Relaxed structures from a DFT study of SiHMe3 adsorbed on hydroxylated monoclinic ZrO2(-111), with 4.5 bridging OH per nm²

They can include metastable forms and reference structures, such as a clean host or a free molecule. Learned potentials proposed many of the starting structures, and made any amorphous part.

A slab (C3H22O78SiZr36), relaxed in r2SCAN+rVV10 with the first 45 atoms held:
140
Lattice="11.9703 0 0 -4.9808 11.1149 0 0 0 31" pbc="T T F"
H 0.136 2.003 5.001
H 6.455 5.707 5.001
H 0.808 9.414 5
H 7.439 2.711 5.131
H 1.79 6.416 5.131
H -3.862 10.115 5.135
O -0.314 2.757 5.399
O 6.005 6.461 5.4
O 0.357 10.167 5.4
O 7.946 3.331 5.665
O 2.297 7.037 5.664
O -3.355 10.739 5.665
O 10.665 0.424 6.316
O 5.014 4.129 6.315
O -0.636 7.834 6.316
O 4.149 0.677 6.63
O 8.146 0.699 6.563
Zr 9.684 2.355 6.648
O -1.501 4.382 6.631
O 2.496 4.404 6.561
Zr 4.033 6.059 6.648
O -3.155 8.109 6.562
O 4.819 8.087 6.63
Zr -1.617 9.764 6.647
Zr 3.741 2.632 7.046
Zr -1.91 6.337 7.046
Zr 4.411 10.042 7.046
Zr 6.226 0.108 7.101
Zr 0.575 3.813 7.1
Zr 6.894 7.518 7.101
O 1.75 2.014 7.175
O 8.07 5.719 7.178
O 2.42 9.424 7.178
Zr 0.501 0.4 7.405
Zr 6.821 4.106 7.405
Zr 1.17 7.811 7.405
O 5.89 2.14 7.743
O 0.24 5.845 7.743
O 6.559 9.55 7.743
O -0.659 2.231 8.026
O 5.661 5.936 8.027
O 0.011 9.641 8.027
O 8.57 3.07 8.241
O 2.919 6.775 8.241
O -2.731 10.48 8.24
O 3.798 3.012 8.989
O -1.851 6.719 8.987
O 4.465 10.426 8.989
O 6.688 0.196 9.321
O 1.036 3.901 9.317
O 7.352 7.606 9.317
O 0.241 0.316 9.546
O 6.561 4.019 9.546
O 0.912 7.725 9.546
Zr 5.563 2.029 9.845
Zr -0.087 5.735 9.845
Zr 6.225 9.444 9.851
O 4.247 0.464 10.009
O -1.405 4.17 10.007
O 4.914 7.872 10.012
Zr -0.283 2.34 10.169
Zr 6.037 6.045 10.167
Zr 0.388 9.751 10.17
Zr 8.62 3.558 10.26
Zr 2.968 7.261 10.263
Zr -2.681 10.966 10.26
O 9.743 1.729 10.423
O 4.09 5.43 10.419
O -1.557 9.136 10.42
Zr 8.432 0.156 10.594
Zr 2.775 3.864 10.586
Zr -2.876 7.569 10.58
O 1.778 1.875 10.882
O 8.096 5.583 10.879
O 2.444 9.285 10.89
O 7.304 1.995 11.117
O 1.651 5.699 11.114
O -3.996 9.403 11.104
O 4.541 2.88 11.443
O -1.108 6.586 11.442
O 5.201 10.285 11.447
O -0.218 2.854 12.19
O 6.092 6.531 12.194
O 0.44 10.247 12.198
O 8.991 3.677 12.394
O 3.342 7.364 12.398
O -2.301 11.07 12.392
O 8.091 0.047 12.704
O 2.446 3.752 12.692
O -3.201 7.459 12.684
Zr 1.526 1.778 13.018
Zr 7.846 5.49 13.021
Zr 2.196 9.192 13.027
O 0.263 0.179 13.207
Zr 7.763 2.091 13.321
O 6.589 3.885 13.264
Zr 2.117 5.789 13.329
O 0.938 7.59 13.266
Zr -3.547 9.494 13.315
Zr 4.6 3.258 13.381
Zr -1.051 6.97 13.38
Zr 5.267 10.681 13.406
O 9.834 1.542 13.755
Zr -1.349 3.551 13.774
O 4.187 5.218 13.799
Zr 4.972 7.246 13.78
O -1.47 8.929 13.811
O 6.513 8.882 13.827
Zr -0.687 10.947 13.784
O 5.843 1.494 13.873
O 0.194 5.199 13.872
O 3.321 1.759 14.118
O -2.327 5.474 14.12
O 3.993 9.165 14.124
O 0.383 2.553 14.765
O 6.711 6.27 14.768
O 1.056 9.981 14.767
O 8.656 3.133 15.043
O 2.998 6.839 15.039
O -2.702 10.551 15.03
H 0.899 3.181 15.282
H 7.218 6.904 15.286
H 1.552 10.649 15.255
H 1.813 0.193 15.405
H 8.201 3.887 15.437
H 2.535 7.592 15.426
H 5.991 10.954 15.532
H 3.168 10.247 16.446
H 8.391 0.906 16.474
H 5.386 8.331 16.906
Si 5.504 10.803 16.939
C 3.659 11.074 16.963
H 7.025 8.887 17.292
H -0.82 1.985 17.514
C 5.962 9.073 17.466
H 0.503 0.862 17.842
C 11.392 0.996 17.908
H 3.277 11.111 17.986
H 5.761 8.91 18.527
H 11.112 0.97 18.964

A slab (C3H22O78SiZr36), relaxed in r2SCAN+rVV10 with the first 45 atoms held:
140
Lattice="11.9703 0 0 -4.9808 11.1149 0 0 0 31" pbc="T T F"
H 0.136 2.003 5.001
H 6.455 5.707 5.001
H 0.808 9.414 5
H 7.439 2.711 5.131
H 1.79 6.416 5.131
H -3.862 10.115 5.135
O -0.314 2.757 5.399
O 6.005 6.461 5.4
O 0.357 10.167 5.4
O 7.946 3.331 5.665
O 2.297 7.037 5.664
O -3.355 10.739 5.665
O 10.665 0.424 6.316
O 5.014 4.129 6.315
O -0.636 7.834 6.316
O 4.149 0.677 6.63
O 8.146 0.699 6.563
Zr 9.684 2.355 6.648
O -1.501 4.382 6.631
O 2.496 4.404 6.561
Zr 4.033 6.059 6.648
O -3.155 8.109 6.562
O 4.819 8.087 6.63
Zr -1.617 9.764 6.647
Zr 3.741 2.632 7.046
Zr -1.91 6.337 7.046
Zr 4.411 10.042 7.046
Zr 6.226 0.108 7.101
Zr 0.575 3.813 7.1
Zr 6.894 7.518 7.101
O 1.75 2.014 7.175
O 8.07 5.719 7.178
O 2.42 9.424 7.178
Zr 0.501 0.4 7.405
Zr 6.821 4.106 7.405
Zr 1.17 7.811 7.405
O 5.89 2.14 7.743
O 0.24 5.845 7.743
O 6.559 9.55 7.743
O -0.659 2.231 8.026
O 5.661 5.936 8.027
O 0.011 9.641 8.027
O 8.57 3.07 8.241
O 2.919 6.775 8.241
O -2.731 10.48 8.24
O 3.798 3.012 8.989
O -1.853 6.72 8.986
O 4.466 10.424 8.991
O 6.689 0.197 9.321
O 1.035 3.899 9.315
O 7.352 7.607 9.317
O 0.242 0.316 9.545
O 6.561 4.018 9.546
O 0.911 7.725 9.546
Zr 5.565 2.03 9.847
Zr -0.089 5.734 9.843
Zr 6.228 9.443 9.847
O 4.247 0.465 10.01
O -1.406 4.169 10.008
O 4.915 7.874 10.014
Zr -0.282 2.34 10.168
Zr 6.036 6.045 10.167
Zr 0.388 9.751 10.17
Zr 8.618 3.555 10.263
Zr 2.967 7.261 10.262
Zr -2.68 10.967 10.261
O 9.743 1.727 10.419
O 4.091 5.43 10.417
O -1.558 9.136 10.42
Zr 8.427 0.16 10.594
Zr 2.775 3.863 10.584
Zr -2.878 7.571 10.582
O 1.781 1.874 10.882
O 8.093 5.582 10.881
O 2.447 9.284 10.887
O 7.304 1.994 11.123
O 1.65 5.696 11.108
O -3.999 9.407 11.109
O 4.545 2.886 11.443
O -1.115 6.583 11.438
O 5.21 10.292 11.451
O -0.211 2.85 12.186
O 6.09 6.532 12.196
O 0.442 10.248 12.193
O 8.987 3.672 12.395
O 3.343 7.357 12.394
O -2.304 11.074 12.396
O 8.095 0.044 12.701
O 2.448 3.753 12.69
O -3.208 7.462 12.685
Zr 1.529 1.779 13.021
Zr 7.844 5.487 13.021
Zr 2.193 9.187 13.025
O 0.935 7.584 13.242
O 0.268 0.18 13.255
Zr 7.773 2.08 13.347
O 6.597 3.878 13.294
Zr 2.114 5.786 13.324
Zr -3.536 9.497 13.324
Zr 4.604 3.257 13.382
Zr -1.052 6.973 13.373
Zr 5.268 10.675 13.394
O 9.854 1.538 13.742
Zr -1.345 3.559 13.768
O 4.188 5.219 13.806
Zr 4.967 7.239 13.782
O -1.465 8.927 13.796
Zr -0.676 10.951 13.787
O 5.836 1.487 13.858
O 0.191 5.199 13.866
O 6.516 8.895 13.862
O 3.321 1.765 14.121
O -2.328 5.48 14.114
O 3.996 9.157 14.113
O 0.384 2.565 14.766
O 6.713 6.276 14.767
O 1.05 9.959 14.757
O 8.703 3.15 15.039
O 2.973 6.84 15.032
O -2.663 10.545 15.033
H 1.601 10.587 15.247
H 0.896 3.197 15.282
H 7.224 6.927 15.261
H 1.857 0.179 15.429
H 8.255 3.913 15.425
H 2.495 7.586 15.412
H 8.044 0.415 15.658
H 11.019 0.825 15.988
H 5.858 10.155 15.98
C 5.638 11.078 16.531
Si 8.799 0.146 16.931
H 3.422 8.822 17.017
H 6.203 10.997 17.465
H 8.895 2.507 17.623
C 3.156 9.67 17.652
H 2.069 9.688 17.754
C 8.51 1.591 18.072
H 7.446 1.733 18.271
H 3.582 9.49 18.643
H 9.012 1.434 19.03

A slab (C3H22O78SiZr36), relaxed in r2SCAN+rVV10 with the first 45 atoms held:
140
Lattice="11.9703 0 0 -4.9808 11.1149 0 0 0 31" pbc="T T F"
H 0.136 2.003 5.001
H 6.455 5.707 5.001
H 0.808 9.414 5
H 7.439 2.711 5.131
H 1.79 6.416 5.131
H -3.862 10.115 5.135
O -0.314 2.757 5.399
O 6.005 6.461 5.4
O 0.357 10.167 5.4
O 7.946 3.331 5.665
O 2.297 7.037 5.664
O -3.355 10.739 5.665
O 10.665 0.424 6.316
O 5.014 4.129 6.315
O -0.636 7.834 6.316
O 4.149 0.677 6.63
O 8.146 0.699 6.563
Zr 9.684 2.355 6.648
O -1.501 4.382 6.631
O 2.496 4.404 6.561
Zr 4.033 6.059 6.648
O -3.155 8.109 6.562
O 4.819 8.087 6.63
Zr -1.617 9.764 6.647
Zr 3.741 2.632 7.046
Zr -1.91 6.337 7.046
Zr 4.411 10.042 7.046
Zr 6.226 0.108 7.101
Zr 0.575 3.813 7.1
Zr 6.894 7.518 7.101
O 1.75 2.014 7.175
O 8.07 5.719 7.178
O 2.42 9.424 7.178
Zr 0.501 0.4 7.405
Zr 6.821 4.106 7.405
Zr 1.17 7.811 7.405
O 5.89 2.14 7.743
O 0.24 5.845 7.743
O 6.559 9.55 7.743
O -0.659 2.231 8.026
O 5.661 5.936 8.027
O 0.011 9.641 8.027
O 8.57 3.07 8.241
O 2.919 6.775 8.241
O -2.731 10.48 8.24
O 3.799 3.014 8.987
O -1.855 6.721 8.989
O 4.468 10.422 8.989
O 6.687 0.197 9.318
O 1.033 3.9 9.316
O 7.358 7.606 9.321
O 0.242 0.314 9.546
O 6.563 4.021 9.546
O 0.91 7.726 9.546
Zr 5.563 2.031 9.845
Zr 6.233 9.439 9.845
Zr -0.094 5.739 9.85
O 4.245 0.465 10.006
O -1.406 4.167 10.012
O 4.917 7.874 10.009
Zr -0.283 2.34 10.166
Zr 6.038 6.046 10.17
Zr 0.387 9.75 10.169
Zr 8.619 3.556 10.263
Zr 2.969 7.262 10.26
Zr -2.68 10.968 10.26
O 9.741 1.726 10.419
O 4.094 5.431 10.42
O -1.558 9.139 10.423
Zr 8.426 0.159 10.586
Zr 2.774 3.864 10.58
Zr -2.869 7.566 10.594
O 1.776 1.878 10.879
O 8.094 5.58 10.89
O 2.448 9.285 10.883
O 7.302 1.995 11.115
O 1.655 5.698 11.103
O -3.996 9.405 11.117
O 4.543 2.881 11.442
O -1.119 6.58 11.447
O 5.211 10.29 11.443
O -0.227 2.826 12.193
O 6.091 6.542 12.198
O 0.452 10.264 12.19
O 8.993 3.66 12.398
O 3.35 7.365 12.392
O -2.309 11.087 12.394
O 8.097 0.048 12.692
O 2.449 3.754 12.684
O -3.21 7.457 12.704
Zr 1.526 1.785 13.021
Zr 7.846 5.488 13.028
Zr 2.196 9.188 13.018
O 0.933 7.589 13.207
O 0.269 0.18 13.263
Zr 7.768 2.085 13.329
O 6.589 3.886 13.267
Zr 2.103 5.789 13.314
Zr -3.537 9.501 13.321
Zr 4.6 3.266 13.38
Zr -1.053 6.976 13.405
Zr 5.27 10.668 13.381
O 9.838 1.514 13.798
Zr -1.347 3.542 13.78
O 0.193 5.176 13.826
O 4.181 5.224 13.811
Zr 4.963 7.242 13.785
O -1.467 8.952 13.755
Zr -0.679 10.961 13.775
O 5.845 1.495 13.872
O 6.513 8.904 13.874
O 3.324 1.769 14.119
O -2.327 5.461 14.124
O 3.991 9.169 14.118
O 0.392 2.565 14.767
O 6.707 6.278 14.768
O 1.053 9.963 14.765
O 8.65 3.135 15.04
O 2.949 6.846 15.03
O -2.645 10.544 15.042
H 0.898 3.198 15.287
H 7.201 6.95 15.252
H 1.569 10.592 15.281
H 1.881 0.183 15.436
H 8.188 3.888 15.426
H 2.484 7.603 15.405
H -0.327 7.245 15.532
H 8.818 6.572 16.459
H -2.886 8.342 16.492
H -0.961 4.623 16.901
Si -0.807 7.093 16.941
C -2.647 7.39 16.976
H 0.688 5.153 17.281
C -0.371 5.354 17.459
H -0.102 9.377 17.523
H 1.207 8.232 17.831
C 0.128 8.382 17.909
H -3.023 7.428 18.001
H -0.569 5.191 18.522
H -0.141 8.354 18.968

A slab (C3H22O78SiZr36), relaxed in r2SCAN+rVV10 with the first 45 atoms held:
140
Lattice="11.9703 0 0 -4.9808 11.1149 0 0 0 31" pbc="T T F"
H 0.136 2.003 5.001
H 6.455 5.707 5.001
H 0.808 9.414 5
H 7.439 2.711 5.131
H 1.79 6.416 5.131
H -3.862 10.115 5.135
O -0.314 2.757 5.399
O 6.005 6.461 5.4
O 0.357 10.167 5.4
O 7.946 3.331 5.665
O 2.297 7.037 5.664
O -3.355 10.739 5.665
O 10.665 0.424 6.316
O 5.014 4.129 6.315
O -0.636 7.834 6.316
O 4.149 0.677 6.63
O 8.146 0.699 6.563
Zr 9.684 2.355 6.648
O -1.501 4.382 6.631
O 2.496 4.404 6.561
Zr 4.033 6.059 6.648
O -3.155 8.109 6.562
O 4.819 8.087 6.63
Zr -1.617 9.764 6.647
Zr 3.741 2.632 7.046
Zr -1.91 6.337 7.046
Zr 4.411 10.042 7.046
Zr 6.226 0.108 7.101
Zr 0.575 3.813 7.1
Zr 6.894 7.518 7.101
O 1.75 2.014 7.175
O 8.07 5.719 7.178
O 2.42 9.424 7.178
Zr 0.501 0.4 7.405
Zr 6.821 4.106 7.405
Zr 1.17 7.811 7.405
O 5.89 2.14 7.743
O 0.24 5.845 7.743
O 6.559 9.55 7.743
O -0.659 2.231 8.026
O 5.661 5.936 8.027
O 0.011 9.641 8.027
O 8.57 3.07 8.241
O 2.919 6.775 8.241
O -2.731 10.48 8.24
O 3.799 3.015 8.986
O -1.854 6.717 8.988
O 4.467 10.423 8.988
O 6.686 0.194 9.317
O 1.033 3.903 9.318
O 7.356 7.605 9.318
O 0.24 0.315 9.546
O 6.562 4.02 9.546
O 0.912 7.726 9.545
Zr 5.564 2.03 9.843
Zr -0.091 5.737 9.845
Zr 6.232 9.441 9.845
O 4.246 0.464 10.007
O -1.404 4.168 10.017
O 4.916 7.874 10.008
Zr -0.284 2.343 10.179
Zr 6.037 6.045 10.169
Zr 0.385 9.751 10.169
Zr 8.62 3.554 10.267
Zr 2.97 7.263 10.259
Zr -2.682 10.969 10.259
O 9.742 1.723 10.422
O 4.093 5.431 10.421
O -1.559 9.137 10.417
Zr 8.425 0.158 10.585
Zr 2.775 3.864 10.579
Zr -2.874 7.57 10.586
O 1.776 1.878 10.876
O 8.098 5.578 10.886
O 2.446 9.285 10.885
O 7.302 1.993 11.109
O 1.653 5.702 11.11
O -3.997 9.404 11.11
O 4.538 2.877 11.438
O -1.108 6.595 11.441
O 5.207 10.287 11.442
O -0.231 2.828 12.211
O 6.091 6.544 12.195
O 0.448 10.25 12.195
O 9.001 3.653 12.405
O 3.346 7.366 12.395
O -2.302 11.075 12.39
O 8.1 0.051 12.691
O 2.451 3.753 12.682
O -3.21 7.46 12.69
Zr 1.529 1.779 13.016
Zr 7.847 5.48 13.019
Zr 2.197 9.192 13.021
O 0.268 0.17 13.235
O 6.583 3.885 13.243
Zr 7.766 2.086 13.328
Zr 2.116 5.787 13.313
O 0.939 7.591 13.26
Zr -3.537 9.496 13.319
Zr 4.599 3.259 13.375
Zr -1.052 6.968 13.383
Zr 5.271 10.673 13.381
O 9.837 1.512 13.828
Zr -1.345 3.54 13.83
O 0.199 5.192 13.843
O 4.184 5.219 13.807
Zr 4.97 7.244 13.785
O -1.464 8.933 13.78
Zr -0.682 10.953 13.782
O 5.842 1.493 13.867
O 6.514 8.902 13.88
O 3.326 1.762 14.118
O -2.331 5.47 14.101
O 3.994 9.171 14.117
O 0.423 2.523 14.749
O 6.714 6.269 14.767
O 1.061 9.973 14.768
O 8.603 3.136 15.034
O 2.988 6.846 15.035
O -2.656 10.547 15.03
H 7.221 6.932 15.249
H 0.92 3.1 15.337
H 1.571 10.617 15.271
H 1.869 0.189 15.416
H 8.142 3.887 15.425
H 2.549 7.617 15.413
H 0.119 7.167 15.81
H -1.11 4.22 16.132
H -1.621 7.155 16.236
H 1.923 4.875 16.473
C -0.612 6.914 16.585
Si -0.474 5.131 17.134
C 1.312 4.624 17.345
H -0.407 7.592 17.418
H 1.408 3.556 17.557
H 1.754 5.16 18.189
H 9.486 5.138 18.583
C -1.434 4.871 18.715
H -1.394 3.828 19.033
H -1.032 5.486 19.523

A slab (C3H22O78SiZr36), relaxed in r2SCAN+rVV10 with the first 45 atoms held:
140
Lattice="11.9703 0 0 -4.9808 11.1149 0 0 0 31" pbc="T T F"
H 0.136 2.003 5.001
H 6.455 5.707 5.001
H 0.808 9.414 5
H 7.439 2.711 5.131
H 1.79 6.416 5.131
H -3.862 10.115 5.135
O -0.314 2.757 5.399
O 6.005 6.461 5.4
O 0.357 10.167 5.4
O 7.946 3.331 5.665
O 2.297 7.037 5.664
O -3.355 10.739 5.665
O 10.665 0.424 6.316
O 5.014 4.129 6.315
O -0.636 7.834 6.316
O 4.149 0.677 6.63
O 8.146 0.699 6.563
Zr 9.684 2.355 6.648
O -1.501 4.382 6.631
O 2.496 4.404 6.561
Zr 4.033 6.059 6.648
O -3.155 8.109 6.562
O 4.819 8.087 6.63
Zr -1.617 9.764 6.647
Zr 3.741 2.632 7.046
Zr -1.91 6.337 7.046
Zr 4.411 10.042 7.046
Zr 6.226 0.108 7.101
Zr 0.575 3.813 7.1
Zr 6.894 7.518 7.101
O 1.75 2.014 7.175
O 8.07 5.719 7.178
O 2.42 9.424 7.178
Zr 0.501 0.4 7.405
Zr 6.821 4.106 7.405
Zr 1.17 7.811 7.405
O 5.89 2.14 7.743
O 0.24 5.845 7.743
O 6.559 9.55 7.743
O -0.659 2.231 8.026
O 5.661 5.936 8.027
O 0.011 9.641 8.027
O 8.57 3.07 8.241
O 2.919 6.775 8.241
O -2.731 10.48 8.24
O 3.787 3.022 8.978
O -1.86 6.713 8.991
O 4.472 10.425 8.99
O 6.692 0.185 9.321
O 1.036 3.905 9.322
O 7.348 7.594 9.316
O 6.566 4.018 9.534
O 0.252 0.332 9.556
O 0.913 7.718 9.552
Zr 5.561 2.021 9.848
Zr -0.108 5.732 9.833
Zr 6.238 9.449 9.844
O 4.24 0.463 10.007
O -1.407 4.166 10.021
O 4.922 7.877 10.034
Zr 6.035 6.025 10.142
Zr -0.268 2.35 10.186
Zr 0.388 9.75 10.18
Zr 8.618 3.537 10.262
Zr 2.976 7.274 10.252
Zr -2.681 10.98 10.281
O 9.753 1.723 10.436
O 4.075 5.456 10.403
O -1.566 9.14 10.428
Zr 8.422 0.154 10.589
Zr 2.813 3.846 10.595
Zr -2.883 7.579 10.586
O 1.789 1.907 10.924
O 8.085 5.567 10.883
O 2.463 9.272 10.893
O 7.306 1.988 11.125
O 1.63 5.683 11.119
O -4.007 9.402 11.097
O 4.572 2.951 11.372
O -1.115 6.597 11.45
O 5.216 10.285 11.452
O -0.198 2.852 12.226
O 6.059 6.478 12.202
O 0.474 10.234 12.185
O 9.028 3.683 12.406
O 3.321 7.332 12.432
O -2.357 11.096 12.414
O 8.119 0.048 12.691
O -3.256 7.446 12.686
O 2.592 3.814 12.785
Zr 7.845 5.435 13.002
Zr 2.153 9.21 13.048
Zr 1.509 1.771 13.091
O 6.595 3.851 13.246
Zr 1.96 5.776 13.211
O 0.248 0.185 13.301
Zr -3.494 9.517 13.333
Zr 7.798 2.081 13.369
Zr 4.641 2.907 13.369
Zr -1.125 6.999 13.388
O 0.918 7.58 13.358
Zr 5.249 10.704 13.383
Zr 5.06 7.409 13.671
O -1.483 8.934 13.721
O 9.851 1.53 13.813
Zr -1.356 3.564 13.812
O 0.13 5.195 13.841
O 6.488 8.897 13.825
Zr -0.639 11.048 13.806
O 5.989 1.414 14.069
O 3.973 9.171 14.128
O -2.376 5.496 14.166
O 3.187 1.726 14.336
O 3.528 6.126 14.672
O 0.352 2.583 14.805
O 6.55 6.166 14.787
O 1.1 9.977 14.771
O 8.713 3.167 15.08
O -2.764 10.421 15.104
H 3.858 5.386 15.207
H 1.632 10.66 15.202
H 5.7 4.575 15.34
H 0.899 3.112 15.394
H 7.047 6.673 15.44
H 1.734 0.046 15.489
O 4.976 3.941 15.549
H 8.31 3.957 15.456
H 2.701 2.397 16.723
H 5.378 1 16.846
H 6.866 1.944 16.968
Si 4.88 3.399 17.152
H 2.502 4.061 17.319
C 5.854 1.834 17.366
C 3.066 3.132 17.445
H 6.641 4.942 17.97
H 5.052 5.717 18.016
C 5.583 4.778 18.191
H 5.927 1.571 18.425
H 2.869 2.756 18.451
H 5.506 4.547 19.256
